Relaxed crystal structures

Ti2Zn2In (Cmmm), relaxed in r2SCAN:
{"group": "Cmmm", "cell": {"a": 4.211, "b": 13.232, "c": 2.969}, "sites": [["Ti", "4i", 0, 0.1173, 0], ["Zn", "4j", 0, 0.2963, 0.5], ["In", "2c", 0.5, 0, 0.5]]}

Th2Zn2In (Cmmm), relaxed in r2SCAN:
{"group": "Cmmm", "cell": {"a": 4.545, "b": 14.434, "c": 3.701}, "sites": [["Th", "4i", 0, 0.1263, 0], ["Zn", "4j", 0, 0.2981, 0.5], ["In", "2c", 0.5, 0, 0.5]]}

Zr2Cu2Al (Cmmm), relaxed in r2SCAN:
{"group": "Cmmm", "cell": {"a": 4.169, "b": 13.023, "c": 3.106}, "sites": [["Zr", "4i", 0, 0.123, 0], ["Cu", "4j", 0, 0.3028, 0.5], ["Al", "2c", 0.5, 0, 0.5]]}

Sc2Zn2Al (Cmmm), relaxed in r2SCAN:
{"group": "Cmmm", "cell": {"a": 4.259, "b": 13.345, "c": 3.161}, "sites": [["Sc", "4i", 0, 0.1161, 0], ["Zn", "4j", 0, 0.2992, 0.5], ["Al", "2c", 0.5, 0, 0.5]]}
